Relaxed surfaces of ZnSnAs2 (I-42d)

Miller indices refer to the conventional cell with roughly a = 5.9 Å, c = 11.7 Å. A slab's termination, or an adsorbate's site, needn't be the most stable one. Unless it was free, the lattice is the bulk crystal's, which may come from another functional.

A (001) slab (24 As, 12 Sn and 12 Zn atoms), relaxed in r2SCAN:
48
Lattice="5.8624 0 0 0 11.7248 0 0 0 31.9355" pbc="T T F"
As 3.776 1.999 7.089
As 2.04 3.811 7.077
Sn 5.842 2.914 8.54
Sn 0.714 9.531 8.697
Zn 3.257 0.455 8.871
Zn 2.608 5.345 8.853
As 1.525 7.301 9.914
As 4.314 10.244 9.974
As 1.433 1.413 10.163
As 4.377 4.386 10.174
Zn 2.918 8.751 11.422
Zn 2.883 2.921 11.525
Sn 0.001 5.95 11.584
Sn 5.758 11.689 11.653
As 1.445 4.286 13.015
As 4.35 7.523 13.022
As 1.459 10.071 12.997
As 4.299 1.602 13.064
Zn 5.821 2.94 14.469
Sn 2.909 5.877 14.488
Zn 5.844 8.809 14.502
Sn 2.864 11.7 14.522
As 1.252 1.466 15.968
As 4.506 4.402 15.957
As 1.297 7.328 15.968
As 4.506 10.254 15.978
Sn 2.864 2.956 17.413
Zn 5.844 5.847 17.433
Sn 2.909 8.779 17.447
Zn 5.821 11.716 17.466
As 4.299 1.329 18.871
As 1.459 4.585 18.939
As 4.35 7.133 18.914
As 1.445 10.37 18.921
Sn 5.758 2.967 20.283
Zn 2.883 0.01 20.411
Sn 0.001 8.706 20.351
Zn 2.918 5.905 20.513
As 1.433 1.518 21.773
As 4.377 10.27 21.762
As 4.314 4.412 21.962
As 1.525 7.355 22.022
Zn 3.257 2.476 23.064
Zn 2.608 9.311 23.083
Sn 0.714 5.125 23.239
Sn 5.842 0.017 23.396
As 3.776 0.932 24.846
As 2.04 10.845 24.859

A (116) slab (24 As, 12 Sn and 12 Zn atoms), relaxed in r2SCAN with the first 16 atoms held:
48
Lattice="8.2907 0 0 0 13.7583 0 0 0 23.6305" pbc="T T F"
Zn 0 6.264 10.686
Sn 4.145 6.264 10.686
Zn 2.073 13.144 10.686
Sn 6.218 13.144 10.686
As 6.122 1.975 11.088
As 4.242 8.854 11.088
As 2.169 1.801 11.171
As 8.194 8.68 11.171
Sn 0 2.517 12.46
Zn 4.145 2.517 12.46
Sn 2.073 9.397 12.46
Zn 6.218 9.397 12.46
As 4.049 4.933 12.944
As 0.096 5.107 12.862
As 6.314 11.812 12.944
As 1.976 11.987 12.862
As 8.225 2.745 7.307
As 2.139 9.624 7.307
As 4.2 2.746 7.399
As 6.163 9.625 7.399
Sn 5.101 0.356 7.482
Sn 5.262 7.235 7.482
Zn 7.874 0.485 7.799
Zn 2.489 7.364 7.799
Sn 2.029 3.017 8.802
Zn 6.281 3.154 8.802
Sn 0.043 9.896 8.802
Zn 4.083 10.034 8.802
As 1.966 5.629 9.37
As 6.314 5.609 9.35
As 0.107 12.509 9.37
As 4.049 12.488 9.35
Zn 2.008 5.427 14.291
Sn 6.278 5.599 14.317
Zn 0.065 12.306 14.291
Sn 4.085 12.478 14.317
As 8.177 1.01 14.682
As 4.247 1.414 14.737
As 2.187 7.889 14.682
As 6.117 8.294 14.737
Sn 1.935 2.275 15.626
Zn 6.366 2.343 15.591
Sn 0.137 9.154 15.626
Zn 3.998 9.222 15.591
As 7.007 4.437 16.617
As 1.192 4.545 16.564
As 3.357 11.316 16.617
As 0.88 11.424 16.564
